Relaxed point defects in Li3AlGeSe5 (Pna21)

Each is one defect in a periodic cell, named by the atoms that it adds and removes. Nearby atoms may have rearranged, and its site needn't be the most stable one. Unless it was free, the lattice is the bulk crystal's, which may come from another functional.

Ge in place of one Se atom (Al8Ge9Li24Se39, charge -1, atomic moments summing to 0.6 μB), loosely relaxed in r2SCAN:
80
Lattice="-6.9871 0 6.5403 -6.9871 0 -6.5403 0 -20.6629 0" pbc="T T T"
Ge -6.74 -20.086 -5.259
Se -8.657 -18.683 -4.401
Se -9.294 -14.384 -4.083
Se -5.699 -8.207 -4.148
Se -5.662 -16.293 -3.953
Se -5.981 -12.364 -4.028
Se -5.949 -4.321 -3.993
Se -9.147 -2.212 -4.004
Se -9.332 -10.5 -3.935
Se -9.395 -6.153 -3.94
Ge -4.852 -18.626 -3.473
Li -4.582 -2.232 -3.425
Ge -8.176 -12.405 -3.309
Li -8.119 -8.366 -3.252
Al -4.709 -6.214 -3.261
Li -8.029 -16.529 -3.235
Li -4.71 -10.371 -3.197
Al -8.221 -4.19 -3.19
Li -4.62 -14.238 -3.126
Li -8.591 -0.033 -2.94
Se -4.643 -2.005 -0.958
Se -1.191 -0.066 -0.978
Se -4.881 -18.497 -0.917
Se -8.272 -12.525 -0.876
Se -1.344 -12.432 -0.873
Se -1.197 -4.107 -0.919
Se -11.665 -6.331 -0.85
Se -4.674 -6.291 -0.835
Se -8.178 -4.07 -0.775
Se -8.113 -16.492 -0.655
Se -1.066 -16.278 -0.741
Se -11.547 -14.613 -0.719
Se -11.663 -10.207 -0.693
Se -4.676 -10.18 -0.688
Se -8.018 -8.229 -0.722
Se -1.037 -8.239 -0.696
Se -4.628 -14.499 -0.625
Se -11.565 -2.116 -0.52
Se -8.229 -0.075 -0.523
Li -2.371 -18.518 -0.411
Se -12.173 -18.626 -0.296
Ge -5.809 -8.274 -0.054
Ge -2.385 -2.017 -0.132
Al -5.776 -16.541 0.022
Al -9.273 -14.528 0.017
Al -2.329 -14.437 0.025
Li -12.863 -12.405 -0.036
Li -9.236 -10.319 0.036
Ge -12.797 -8.31 -0.045
Li -9.273 -6.217 0.031
Li -12.822 -4.225 0
Li -5.719 -4.043 -0.03
Ge -9.302 -2.073 0.002
Li -5.713 -20.657 0.1
Li -5.875 -12.323 0.096
Li -2.277 -10.274 0.11
Li -2.248 -6.184 0.052
Al -12.856 -16.396 0.243
Li -9.555 -18.606 0.273
Se -5.614 -16.735 2.391
Se -9.258 -14.365 2.449
Se -5.716 -8.184 2.382
Se -9.122 -2.202 2.411
Se -9.3 -10.482 2.544
Se -9.412 -6.17 2.543
Se -5.875 -4.253 2.528
Se -5.403 -20.584 2.601
Se -5.943 -12.432 2.624
Se -9.46 -18.474 2.731
Li -7.988 -20.501 2.825
Li -8.027 -16.51 3.24
Ge -8.17 -12.379 3.23
Li -4.753 -14.545 3.279
Li -4.743 -10.366 3.35
Li -8.129 -8.355 3.308
Al -4.708 -6.199 3.262
Al -8.172 -4.246 3.265
Ge -4.18 -18.609 3.357
Li -4.522 -2.195 3.409
Li -5.75 -0.111 5.027

Ge in place of one Li atom (Al8Ge9Li23Se40, charge +3), loosely relaxed in r2SCAN:
80
Lattice="-6.9871 0 6.5403 -6.9871 0 -6.5403 0 -20.6629 0" pbc="T T T"
Se -9.299 -14.384 -4.155
Se -5.696 -8.163 -4.197
Se -9.175 -2.197 -4.171
Se -5.773 -20.526 -4.089
Se -5.875 -16.602 -4.077
Se -5.974 -12.46 -4.066
Se -9.46 -18.583 -3.964
Se -9.328 -10.509 -4.025
Se -9.406 -6.152 -3.995
Se -5.921 -4.21 -3.933
Ge -4.614 -18.457 -3.357
Ge -8.173 -12.381 -3.375
Li -4.746 -10.39 -3.261
Li -8.098 -8.414 -3.284
Al -4.72 -6.211 -3.261
Al -8.222 -4.249 -3.296
Li -4.576 -2.157 -3.315
Li -8.302 -0.008 -3.281
Li -8.311 -16.46 -3.195
Li -4.702 -14.39 -3.239
Se -4.798 -18.539 -0.965
Se -8.299 -12.507 -0.938
Se -1.281 -12.503 -0.934
Se -11.686 -6.253 -0.884
Se -4.704 -6.243 -0.855
Se -1.122 -4.067 -0.88
Se -11.774 -18.571 -0.84
Se -11.517 -14.692 -0.778
Se -11.631 -10.13 -0.761
Se -4.658 -10.129 -0.758
Se -8.014 -8.188 -0.77
Se -1.03 -8.207 -0.76
Se -8.354 -4.005 -0.849
Se -4.374 -1.946 -0.804
Se -8.098 -0.097 -0.776
Se -8.054 -16.469 -0.705
Se -1.091 -16.463 -0.721
Se -4.572 -14.548 -0.721
Se -11.569 -1.914 -0.688
Se -1.035 -0.117 -0.659
Al -5.76 -16.47 -0.061
Li -12.831 -12.285 -0.06
Ge -12.803 -8.272 -0.091
Ge -5.816 -8.263 -0.083
Li -5.777 -4.089 -0.057
Li -9.234 -18.614 0.016
Li -2.388 -18.51 0.036
Al -9.231 -14.485 -0.007
Al -2.273 -14.454 -0.018
Li -5.883 -12.245 -0.012
Li -9.225 -10.27 0.014
Li -2.247 -10.285 0.015
Li -2.309 -6.251 0.014
Ge -2.23 -2.197 -0.014
Ge -9.188 -1.96 -0.007
Ge -12.726 -20.614 0.063
Al -12.831 -16.438 0.056
Li -9.325 -6.279 0.052
Li -12.762 -4.216 0.104
Li -5.722 -0.029 0.084
Se -5.713 -8.164 2.347
Se -5.807 -16.694 2.391
Se -9.314 -14.376 2.394
Se -9.164 -2.128 2.381
Se -9.417 -18.535 2.529
Se -5.964 -12.475 2.511
Se -9.321 -10.506 2.515
Se -5.891 -4.199 2.512
Se -5.84 -20.598 2.575
Se -9.41 -6.12 2.56
Ge -4.707 -18.672 3.062
Li -4.711 -14.47 3.235
Ge -8.169 -12.378 3.173
Al -4.724 -6.201 3.241
Al -8.18 -4.217 3.194
Li -4.646 -2.071 3.163
Li -8.221 -20.594 3.281
Li -8.204 -16.434 3.286
Li -4.75 -10.386 3.28
Li -8.109 -8.401 3.263

Ge in place of one Li atom (Al8Ge9Li23Se40, charge +1), relaxed in r2SCAN:
80
Lattice="-6.9871 0 6.5403 -6.9871 0 -6.5403 0 -20.6629 0" pbc="T T T"
Se -5.767 -20.486 -4.233
Se -5.711 -8.173 -4.187
Se -9.203 -2.206 -4.155
Se -9.396 -18.555 -4.117
Se -5.78 -16.562 -4.149
Se -9.284 -14.373 -4.145
Se -5.955 -12.444 -4.027
Se -9.314 -10.502 -4.017
Se -9.431 -6.155 -3.99
Se -5.933 -4.226 -3.938
Ge -4.673 -18.555 -3.433
Ge -8.16 -12.381 -3.355
Li -8.2 -20.638 -3.307
Li -8.206 -16.507 -3.268
Li -4.677 -14.425 -3.258
Li -8.119 -8.379 -3.285
Al -4.732 -6.198 -3.269
Al -8.237 -4.233 -3.273
Li -4.678 -2.019 -3.256
Li -4.738 -10.376 -3.244
Se -4.915 -18.578 -0.989
Se -11.414 -18.118 -0.94
Se -8.23 -12.468 -0.924
Se -1.284 -12.487 -0.928
Se -11.691 -6.286 -0.863
Se -4.689 -6.3 -0.853
Se -1.254 -4.076 -0.861
Se -8.014 -8.223 -0.761
Se -1.028 -8.233 -0.75
Se -8.22 -4.114 -0.84
Se -8.039 -16.396 -0.733
Se -1.011 -16.434 -0.735
Se -4.518 -14.565 -0.748
Se -11.547 -14.361 -0.721
Se -4.654 -10.165 -0.741
Se -11.628 -10.148 -0.748
Se -11.514 -2.3 -0.726
Se -4.635 -2.084 -0.683
Se -8.155 -0.22 -0.744
Se -1.337 -0.226 -0.723
Ge -12.705 -20.611 -0.399
Li -2.449 -18.591 -0.118
Al -5.74 -16.485 -0.084
Ge -12.795 -8.283 -0.083
Ge -5.813 -8.292 -0.076
Al -12.704 -16.312 -0.029
Al -2.23 -14.486 -0.024
Al -9.241 -14.433 -0.029
Li -5.819 -12.325 -0.031
Li -12.868 -12.212 0.007
Li -9.223 -10.289 0.027
Li -2.251 -10.294 0.025
Li -9.301 -6.262 0.034
Li -2.294 -6.252 0.022
Li -5.81 -4.191 0.014
Ge -2.427 -2.172 -0.025
Ge -9.271 -2.119 -0.042
Li -9.113 -18.63 0.079
Li -12.861 -4.272 0.099
Li -5.81 -0.061 0.287
Se -5.779 -16.615 2.354
Se -9.278 -14.36 2.391
Se -5.716 -8.178 2.358
Se -9.218 -2.183 2.377
Se -5.956 -12.436 2.497
Se -9.316 -10.49 2.528
Se -9.412 -18.524 2.596
Se -9.426 -6.149 2.554
Se -5.943 -4.225 2.562
Se -5.765 -20.469 2.866
Ge -4.57 -18.487 3.205
Ge -8.158 -12.372 3.175
Al -8.242 -4.212 3.244
Li -8.278 -20.639 3.292
Li -8.174 -16.45 3.279
Li -4.711 -14.44 3.276
Li -4.734 -10.38 3.289
Li -8.12 -8.371 3.266
Al -4.745 -6.191 3.255
Li -4.617 -2.085 3.259

Ge in place of one Al atom (Al7Ge9Li24Se40, charge -1), loosely relaxed in r2SCAN:
80
Lattice="-6.9871 0 6.5403 -6.9871 0 -6.5403 0 -20.6629 0" pbc="T T T"
Se -9.228 -14.382 -4.169
Se -5.703 -8.153 -4.181
Se -9.198 -2.187 -4.18
Se -5.913 -12.457 -4.064
Se -5.795 -20.523 -3.965
Se -9.42 -18.589 -4.036
Se -9.278 -10.495 -4.019
Se -9.405 -6.135 -3.987
Se -5.916 -4.211 -3.985
Se -5.817 -16.654 -3.942
Ge -8.117 -12.397 -3.371
Li -8.199 -20.631 -3.256
Ge -4.699 -18.595 -3.257
Li -4.725 -10.387 -3.277
Li -8.118 -8.363 -3.269
Al -4.725 -6.16 -3.286
Al -8.218 -4.177 -3.29
Li -4.612 -1.975 -3.281
Li -8.224 -16.556 -3.184
Li -4.712 -14.508 -3.204
Se -11.717 -18.63 -0.973
Se -1.395 -16.508 -0.85
Se -11.372 -14.184 -0.901
Se -1.321 -12.514 -0.927
Se -8.094 -12.405 -0.942
Se -11.666 -6.276 -0.868
Se -4.694 -6.27 -0.86
Se -8.182 -4.061 -0.867
Se -1.184 -4.064 -0.866
Se -4.843 -18.544 -0.819
Se -4.625 -10.125 -0.761
Se -4.513 -2.153 -0.758
Se -8.095 -16.407 -0.653
Se -4.666 -14.493 -0.656
Se -11.661 -10.15 -0.729
Se -8.014 -8.214 -0.735
Se -1.03 -8.202 -0.74
Se -11.52 -2.151 -0.727
Se -8.166 -0.188 -0.737
Se -1.166 -0.186 -0.725
Ge -12.798 -16.369 -0.091
Al -2.344 -14.536 -0.069
Al -9.207 -14.353 -0.078
Ge -12.792 -8.259 -0.081
Ge -5.801 -8.269 -0.08
Ge -9.307 -2.069 -0.078
Ge -2.308 -2.071 -0.081
Li -9.365 -18.66 0.009
Li -2.42 -18.687 -0.011
Al -5.791 -16.5 0.018
Li -12.849 -12.309 -0.044
Li -5.775 -12.27 0.021
Li -9.234 -10.318 0.02
Li -2.219 -10.304 0.024
Li -9.261 -6.192 0.02
Li -2.284 -6.187 0.018
Li -12.761 -4.16 0.027
Li -5.781 -4.142 0.02
Li -5.758 -0.094 0.013
Li -12.717 -0.051 0.06
Se -5.776 -16.673 2.441
Se -9.302 -14.319 2.363
Se -5.688 -8.169 2.359
Se -9.184 -2.18 2.361
Se -5.799 -20.571 2.493
Se -5.97 -12.409 2.525
Se -9.297 -10.455 2.533
Se -5.916 -4.219 2.55
Se -9.482 -18.595 2.554
Se -9.411 -6.131 2.555
Ge -4.635 -18.692 3.203
Li -8.25 -16.518 3.203
Li -4.664 -14.462 3.197
Ge -8.181 -12.378 3.189
Al -4.72 -6.166 3.247
Li -8.194 -20.617 3.296
Li -4.699 -10.393 3.304
Li -8.108 -8.349 3.271
Al -8.217 -4.176 3.25
Li -4.624 -1.991 3.283

Ge in place of one Al atom (Al15Ge17Li48Se80, charge +1), relaxed in r2SCAN:
160
Lattice="13.9742 0 0 6.9871 0 -13.0805 0 20.6629 0" pbc="T T T"
Li 18.587 1.921 -13.055
Li 11.647 1.988 -13.065
Al 11.764 6.13 -13.071
Al 18.701 6.207 -13.074
Li 8.098 8.397 -13.061
Li 18.692 10.386 -13.058
Li 11.694 14.479 -13.066
Li 18.681 14.475 -13.066
Li 8.202 16.52 -13.069
Li 15.188 16.511 -13.065
Li 15.2 20.61 -13.058
Li 11.71 10.395 -13.05
Li 8.188 20.591 -13.041
Se 15.181 4.04 -10.673
Se 8.194 4.057 -10.676
Se 11.687 6.28 -10.669
Se 18.674 6.292 -10.668
Se 8.283 12.5 -10.724
Se 15.27 12.499 -10.725
Se 11.776 18.499 -10.721
Se 18.765 18.495 -10.723
Se 15.014 8.212 -10.558
Se 8.162 0.157 -10.541
Se 15.161 0.159 -10.545
Se 11.534 2.117 -10.544
Se 18.508 2.111 -10.541
Se 8.029 8.222 -10.545
Se 11.662 10.166 -10.542
Se 18.65 10.171 -10.545
Se 11.549 14.542 -10.529
Se 18.536 14.542 -10.53
Se 8.055 16.451 -10.532
Se 15.043 16.454 -10.527
Ge 9.334 2.016 -9.875
Ge 16.293 2.052 -9.878
Ge 5.819 8.289 -9.874
Ge 12.809 8.281 -9.879
Li 5.74 0.03 -9.767
Li 12.756 0.025 -9.772
Li 5.738 4.144 -9.791
Li 12.778 4.149 -9.782
Li 9.292 6.233 -9.786
Li 16.255 6.191 -9.797
Li 9.25 10.303 -9.778
Li 16.233 10.295 -9.784
Li 5.862 12.331 -9.816
Li 12.85 12.328 -9.817
Al 9.25 14.504 -9.834
Al 16.236 14.504 -9.835
Al 5.756 16.487 -9.836
Al 12.744 16.489 -9.836
Li 9.357 18.648 -9.816
Li 16.344 18.662 -9.811
Se 9.185 2.177 -7.456
Se 16.179 2.168 -7.446
Se 5.7 8.167 -7.445
Se 12.684 8.164 -7.449
Se 9.285 14.374 -7.412
Se 16.272 14.373 -7.413
Se 5.792 16.625 -7.412
Se 12.779 16.625 -7.413
Se 5.923 4.21 -7.269
Se 12.9 4.206 -7.253
Se 9.411 6.127 -7.262
Se 16.399 6.136 -7.263
Se 9.294 10.492 -7.271
Se 16.283 10.493 -7.275
Se 5.949 12.451 -7.283
Se 12.936 12.451 -7.284
Se 9.444 18.55 -7.284
Se 16.428 18.55 -7.274
Se 5.801 20.506 -7.264
Se 12.788 20.509 -7.263
Al 8.217 4.185 -6.559
Al 15.207 4.18 -6.595
Al 4.728 6.161 -6.571
Al 11.714 6.164 -6.565
Ge 8.16 12.396 -6.618
Ge 15.147 12.394 -6.62
Ge 4.667 18.6 -6.616
Ge 11.656 18.601 -6.616
Li 4.629 1.987 -6.546
Li 11.614 1.985 -6.53
Li 8.119 8.356 -6.528
Li 15.105 8.358 -6.535
Li 4.722 10.385 -6.519
Li 11.71 10.384 -6.52
Li 4.707 14.479 -6.526
Li 11.694 14.48 -6.526
Li 8.203 16.517 -6.525
Li 15.189 16.514 -6.524
Li 8.215 20.611 -6.517
Li 15.202 20.614 -6.513
Se 15.172 4.056 -4.157
Se 8.282 12.501 -4.185
Se 15.269 12.503 -4.186
Se 4.789 18.493 -4.183
Se 11.776 18.494 -4.184
Se 8.192 4.04 -4.139
Se 4.697 6.283 -4.146
Se 11.686 6.293 -4.139
Se 8.173 0.165 -4.003
Se 15.154 0.166 -3.974
Se 4.543 2.121 -3.99
Se 11.523 2.123 -3.992
Se 8.025 8.213 -3.986
Se 15.022 8.22 -3.992
Se 4.676 10.171 -4.003
Se 11.665 10.171 -4.001
Se 4.563 14.541 -3.986
Se 11.55 14.541 -3.987
Se 8.056 16.453 -3.985
Se 15.043 16.454 -3.984
Ge 2.32 2.075 -3.408
Ge 5.807 8.274 -3.355
Ge 12.805 8.28 -3.35
Ge 9.309 2.056 -3.338
Li 5.791 4.161 -3.26
Li 12.77 4.153 -3.298
Li 2.29 6.188 -3.308
Li 9.276 6.185 -3.265
Li 5.866 12.33 -3.276
Li 12.852 12.331 -3.276
Al 2.263 14.504 -3.294
Al 9.25 14.503 -3.295
Al 5.757 16.487 -3.296
Al 12.742 16.488 -3.295
Li 2.378 18.649 -3.275
Li 9.356 18.663 -3.276
Li 5.761 0.019 -3.242
Li 12.72 0.031 -3.243
Li 2.262 10.309 -3.242
Li 9.247 10.302 -3.239
Se 2.197 2.188 -0.894
Se 9.205 2.158 -0.9
Se 5.632 8.152 -0.914
Se 12.697 8.17 -0.907
Se 2.297 14.375 -0.871
Se 9.286 14.37 -0.872
Se 5.788 16.627 -0.871
Se 12.778 16.618 -0.871
Se 5.94 4.191 -0.717
Se 12.927 4.202 -0.714
Se 2.423 6.106 -0.718
Se 9.437 6.102 -0.724
Se 2.316 10.498 -0.733
Se 9.289 10.485 -0.729
Se 12.938 12.447 -0.741
Se 5.951 12.452 -0.742
Se 9.44 18.544 -0.74
Se 2.455 18.561 -0.738
Se 5.793 20.511 -0.733
Se 12.788 20.49 -0.738
Ge 1.174 12.397 -0.075
Ge 8.162 12.393 -0.076
Ge 4.668 18.603 -0.071
Ge 11.651 18.589 -0.073
Ge 1.238 4.169 -0.003
Al 8.243 4.156 -0.008
Li 8.093 8.347 -0.014

One interstitial Li atom (Al16Ge16Li49Se80, charge +1), relaxed in r2SCAN:
161
Lattice="13.9742 0 0 6.9871 0 -13.0805 0 20.6629 0" pbc="T T T"
Li 15.107 8.354 -13.073
Li 18.679 14.489 -13.059
Li 8.177 16.54 -13.061
Li 15.189 20.631 -13.056
Li 18.551 2.057 -13.028
Li 11.706 10.408 -13.037
Li 18.706 10.38 -13.049
Li 11.662 14.432 -13.041
Li 15.17 16.458 -13.029
Li 10.417 0.16 -12.074
Se 15.2 4.042 -10.671
Se 8.181 4.076 -10.652
Se 11.693 6.281 -10.67
Se 18.675 6.296 -10.668
Se 8.279 12.5 -10.717
Se 15.262 12.497 -10.716
Se 11.783 18.481 -10.705
Se 18.752 18.5 -10.716
Se 8.241 0.165 -10.628
Se 11.491 2.065 -10.643
Se 15.199 0.165 -10.544
Se 18.541 2.126 -10.509
Se 8.03 8.223 -10.546
Se 15.02 8.213 -10.539
Se 11.664 10.16 -10.531
Se 18.654 10.174 -10.536
Se 11.536 14.542 -10.513
Se 18.523 14.542 -10.521
Se 8.037 16.444 -10.526
Se 15.035 16.452 -10.501
Ge 9.288 2.111 -9.858
Ge 16.323 2.063 -9.864
Ge 5.819 8.281 -9.876
Ge 12.81 8.27 -9.87
Li 5.783 0.023 -9.796
Li 12.784 4.115 -9.826
Li 5.763 4.176 -9.751
Li 9.291 6.226 -9.779
Li 16.266 6.194 -9.782
Li 9.251 10.293 -9.777
Li 16.239 10.292 -9.778
Li 5.86 12.323 -9.811
Li 12.846 12.312 -9.806
Al 9.235 14.498 -9.817
Al 16.227 14.494 -9.816
Al 5.738 16.488 -9.829
Al 12.748 16.46 -9.79
Li 9.325 18.595 -9.773
Li 16.342 18.667 -9.788
Li 12.819 0.036 -9.748
Se 9.197 2.164 -7.446
Se 16.192 2.158 -7.432
Se 5.703 8.168 -7.443
Se 12.693 8.158 -7.44
Se 9.282 14.376 -7.4
Se 16.265 14.378 -7.397
Se 5.785 16.629 -7.404
Se 12.776 16.62 -7.378
Se 12.92 4.197 -7.272
Se 9.429 6.126 -7.252
Se 9.298 10.495 -7.268
Se 16.284 10.496 -7.267
Se 5.949 12.454 -7.28
Se 12.933 12.45 -7.275
Se 9.438 18.551 -7.266
Se 16.431 18.551 -7.257
Se 5.815 20.512 -7.274
Se 12.793 20.507 -7.254
Se 5.924 4.207 -7.223
Se 16.406 6.116 -7.246
Al 8.227 4.19 -6.556
Al 15.218 4.164 -6.561
Al 11.731 6.151 -6.558
Ge 8.159 12.39 -6.612
Ge 15.145 12.391 -6.61
Ge 4.673 18.614 -6.611
Ge 11.652 18.605 -6.602
Li 4.642 1.989 -6.494
Li 11.63 1.998 -6.524
Al 4.731 6.171 -6.55
Li 8.121 8.35 -6.532
Li 15.113 8.344 -6.533
Li 4.727 10.38 -6.518
Li 11.715 10.372 -6.512
Li 4.701 14.473 -6.531
Li 11.688 14.467 -6.512
Li 8.198 16.51 -6.524
Li 15.196 16.517 -6.494
Li 8.219 20.613 -6.477
Li 15.209 20.619 -6.483
Se 8.284 12.495 -4.179
Se 15.259 12.501 -4.176
Se 4.793 18.494 -4.169
Se 11.767 18.497 -4.177
Se 15.188 4.027 -4.127
Se 8.206 4.05 -4.139
Se 4.685 6.313 -4.133
Se 11.697 6.284 -4.138
Se 15.174 0.139 -3.951
Se 8.181 0.165 -3.966
Se 11.526 2.142 -4.003
Se 8.028 8.216 -3.997
Se 15.025 8.217 -4
Se 4.68 10.185 -4.006
Se 11.668 10.166 -4
Se 4.551 14.524 -3.993
Se 11.549 14.542 -3.977
Se 8.058 16.449 -3.986
Se 15.048 16.467 -3.95
Se 4.565 2.107 -3.937
Li 12.727 0.048 -3.289
Ge 2.336 2.048 -3.334
Ge 9.317 2.072 -3.328
Li 5.797 4.196 -3.293
Li 2.285 6.191 -3.25
Li 9.289 6.199 -3.253
Ge 5.816 8.293 -3.339
Ge 12.811 8.274 -3.343
Li 5.869 12.318 -3.274
Li 12.845 12.317 -3.263
Al 2.253 14.498 -3.282
Al 9.247 14.495 -3.287
Al 5.754 16.468 -3.338
Al 12.736 16.492 -3.288
Li 9.352 18.663 -3.256
Li 5.778 0.018 -3.199
Li 12.778 4.158 -3.238
Li 2.267 10.297 -3.241
Li 9.256 10.289 -3.237
Li 2.379 18.653 -3.223
Se 2.215 2.161 -0.873
Se 9.168 2.18 -0.897
Se 5.692 8.223 -0.903
Se 12.708 8.178 -0.908
Se 2.283 14.398 -0.859
Se 9.286 14.369 -0.865
Se 5.783 16.555 -0.89
Se 12.756 16.65 -0.863
Se 5.997 4.339 -0.761
Se 12.568 20.534 -0.783
Se 12.924 4.214 -0.698
Se 2.442 6.125 -0.71
Se 9.455 6.15 -0.714
Se 2.314 10.519 -0.73
Se 9.302 10.493 -0.725
Se 5.957 12.458 -0.742
Se 12.929 12.464 -0.728
Se 9.352 18.501 -0.716
Se 2.455 18.634 -0.639
Se 5.715 20.515 -0.638
Li 4.718 2.269 -0.215
Li 0.93 0.031 -0.135
Ge 1.166 12.407 -0.068
Ge 8.166 12.388 -0.068
Ge 4.705 18.499 -0.065
Ge 11.561 18.581 -0.063
Al 1.242 4.191 -0.002
Al 8.272 4.212 -0.009
Al 4.739 6.226 -0.007
Al 11.746 6.183 -0.008
Li 1.144 8.365 0.001

Li in place of one Al atom (Al15Ge16Li49Se80, charge -2), relaxed in r2SCAN:
160
Lattice="13.9742 0 0 6.9871 0 -13.0805 0 20.6629 0" pbc="T T T"
Li 8.246 0.021 -13.07
Li 11.694 10.342 -13.073
Li 18.708 10.349 -13.066
Li 11.678 14.485 -13.073
Li 18.659 14.48 -13.07
Li 8.174 16.512 -13.066
Li 15.16 16.526 -13.072
Li 15.175 20.634 -13.063
Li 15.138 8.358 -13.05
Se 15.137 4.034 -10.715
Se 11.673 6.32 -10.727
Se 18.619 6.298 -10.724
Se 8.27 12.497 -10.732
Se 15.251 12.501 -10.731
Se 11.756 18.486 -10.734
Se 18.741 18.484 -10.733
Se 15.125 0.148 -10.552
Se 8.137 4.013 -10.626
Se 11.66 10.184 -10.55
Se 18.642 10.178 -10.554
Se 8.18 0.148 -10.531
Se 11.468 2.108 -10.539
Se 18.476 2.101 -10.55
Se 7.998 8.201 -10.539
Se 15.004 8.232 -10.519
Se 11.533 14.535 -10.53
Se 18.522 14.533 -10.527
Se 15.025 16.448 -10.532
Se 8.041 16.452 -10.524
Ge 9.233 2.125 -9.873
Ge 16.265 2.06 -9.906
Ge 5.778 8.243 -9.913
Ge 12.776 8.261 -9.891
Li 5.776 0.048 -9.829
Li 12.7 0.068 -9.821
Li 5.79 4.146 -9.831
Li 12.713 4.143 -9.845
Li 9.237 6.098 -9.849
Li 16.237 6.167 -9.812
Li 9.238 10.261 -9.816
Li 16.24 10.287 -9.798
Li 5.852 12.3 -9.824
Li 12.834 12.308 -9.818
Al 9.231 14.499 -9.841
Al 16.22 14.5 -9.839
Al 5.737 16.491 -9.838
Al 12.721 16.493 -9.842
Li 9.339 18.705 -9.814
Li 16.326 18.689 -9.838
Se 16.135 2.162 -7.477
Se 5.659 8.16 -7.471
Se 12.656 8.163 -7.456
Se 9.185 2.125 -7.41
Se 9.268 14.368 -7.416
Se 16.251 14.368 -7.415
Se 5.771 16.605 -7.414
Se 12.755 16.61 -7.418
Se 5.895 4.208 -7.262
Se 12.896 4.219 -7.29
Se 9.396 6.1 -7.278
Se 16.385 6.1 -7.267
Se 9.282 10.49 -7.294
Se 16.266 10.487 -7.281
Se 5.934 12.446 -7.285
Se 12.921 12.446 -7.28
Se 9.418 18.527 -7.274
Se 16.418 18.515 -7.31
Se 5.789 20.481 -7.303
Se 12.759 20.486 -7.304
Li 4.592 1.995 -6.589
Li 11.594 2.007 -6.556
Al 8.205 4.138 -6.589
Al 11.686 6.147 -6.575
Al 4.708 6.15 -6.563
Li 8.094 8.302 -6.602
Li 15.081 8.302 -6.568
Ge 8.148 12.38 -6.625
Ge 15.133 12.378 -6.616
Ge 4.65 18.601 -6.629
Ge 11.632 18.602 -6.622
Li 15.19 20.613 -6.572
Al 15.183 4.158 -6.533
Li 4.714 10.353 -6.522
Li 11.7 10.354 -6.518
Li 4.689 14.47 -6.531
Li 11.678 14.474 -6.531
Li 8.178 16.506 -6.531
Li 15.163 16.512 -6.534
Li 8.201 20.623 -6.502
Se 8.151 4.032 -4.157
Se 11.655 6.283 -4.159
Se 8.268 12.493 -4.188
Se 15.265 12.482 -4.181
Se 4.772 18.494 -4.191
Se 11.763 18.494 -4.186
Se 15.155 0.108 -4.102
Se 4.519 2.084 -4.089
Se 15.172 3.98 -4.142
Se 4.681 6.31 -4.147
Se 8.019 8.228 -4.074
Se 8.154 0.14 -3.994
Se 11.497 2.099 -4.025
Se 14.978 8.201 -4.045
Se 4.674 10.181 -4.015
Se 11.658 10.173 -4.017
Se 4.546 14.539 -3.994
Se 11.534 14.535 -3.993
Se 8.038 16.449 -3.995
Se 15.025 16.442 -3.998
Ge 9.285 2.061 -3.355
Li 5.738 0.075 -3.253
Li 12.783 0.06 -3.253
Ge 2.329 1.973 -3.295
Li 5.719 4.114 -3.261
Li 9.237 6.183 -3.264
Ge 5.82 8.279 -3.347
Ge 12.777 8.252 -3.343
Li 9.252 10.265 -3.269
Li 5.844 12.31 -3.278
Li 12.836 12.299 -3.276
Al 2.244 14.496 -3.3
Al 9.232 14.5 -3.302
Al 5.735 16.495 -3.299
Al 12.725 16.492 -3.299
Li 2.339 18.697 -3.281
Li 9.343 18.684 -3.273
Li 12.75 4.131 -3.188
Li 2.257 6.157 -3.204
Li 2.259 10.234 -3.248
Se 2.18 2.12 -0.986
Se 9.111 2.178 -0.932
Se 12.627 8.143 -0.929
Se 5.808 8.219 -0.928
Se 2.28 14.377 -0.876
Se 9.259 14.387 -0.877
Se 5.769 16.619 -0.879
Se 12.752 16.618 -0.877
Se 2.46 6.279 -0.762
Se 9.302 10.517 -0.753
Se 12.747 4.183 -0.731
Se 5.854 4.258 -0.729
Se 9.305 6.181 -0.725
Se 2.272 10.476 -0.731
Se 5.93 12.452 -0.74
Se 12.92 12.458 -0.741
Se 2.426 18.524 -0.744
Se 9.42 18.543 -0.739
Se 5.774 20.505 -0.733
Se 12.769 20.519 -0.725
Li 1.196 4.239 -0.08
Al 8.145 4.205 -0.069
Al 11.637 6.078 -0.106
Al 4.656 6.259 -0.108
Ge 1.162 12.383 -0.091
Ge 8.145 12.393 -0.089
Ge 4.636 18.613 -0.093
Ge 11.64 18.624 -0.092
Li 4.501 2.037 -0.026
Li 11.568 2.085 -0.033
Li 1.122 8.257 -0.018
